Relaxed surfaces of SnRh3Sc4 (R-3m)

Miller indices refer to the conventional cell with roughly a = 4.7 Å, c = 22.8 Å. A slab's termination, or an adsorbate's site, needn't be the most stable one. Unless it was free, the lattice is the bulk crystal's, which may come from another functional.

A (0001) slab (6 Rh, 8 Sc and 2 Sn atoms), relaxed in RPBE:
16
Lattice="4.7093 0 0 0 8.1567 0 0 0 22.7617" pbc="T T F"
Sn 0 8.084 7.507
Sc 2.355 1.534 8.656
Sc 0 5.272 8.672
Rh 2.355 6.809 9.493
Rh 0 2.717 9.615
Sc 2.355 4.077 10.534
Sc 0 8.156 10.487
Rh 2.355 1.359 11.381
Rh 0 5.438 11.381
Sc 2.355 6.798 12.227
Sc 0 2.72 12.275
Rh 0 0.002 13.147
Rh 2.355 4.066 13.269
Sc 2.355 1.184 14.106
Sc 0 5.603 14.09
Sn 0 2.792 15.254

A (0001) slab with N added as an adsorbate (1 N, 12 Rh, 16 Sc and 4 Sn atoms), relaxed in RPBE with the first 18 atoms held:
33
Lattice="4.7093 8.1567 0 -4.7093 8.1567 0 0 0 22.7617" pbc="T T F"
Sn 0 8.084 6.257
Sn 0 16.241 6.257
Sc 0 5.272 7.422
Sc -2.355 9.691 7.406
Sc 2.355 9.691 7.406
Sc 0 13.429 7.422
Rh -2.355 6.809 8.243
Rh 2.355 6.809 8.243
Rh 0 2.717 8.365
Rh 0 10.874 8.365
Sc 0 -0.001 9.237
Sc 0 8.156 9.237
Sc -2.355 4.077 9.284
Sc 2.355 4.077 9.284
Rh 0 5.438 10.131
Rh -2.355 9.516 10.131
Rh 2.355 9.516 10.131
Rh 0 13.595 10.131
Sc -2.362 6.807 10.975
Sc 2.362 6.807 10.975
Sc 0 10.856 11.028
Sc 0 2.771 11.152
Rh 0 15.983 11.844
Rh 0 8.27 11.943
Rh -2.334 4.141 12.032
Rh 2.334 4.141 12.032
Sc 0 5.803 12.811
N 0 1.465 12.931
Sc -2.592 9.473 12.861
Sc 2.592 9.473 12.861
Sc 0 13.581 12.853
Sn 0 10.617 14.004
Sn 0 3.251 14.271
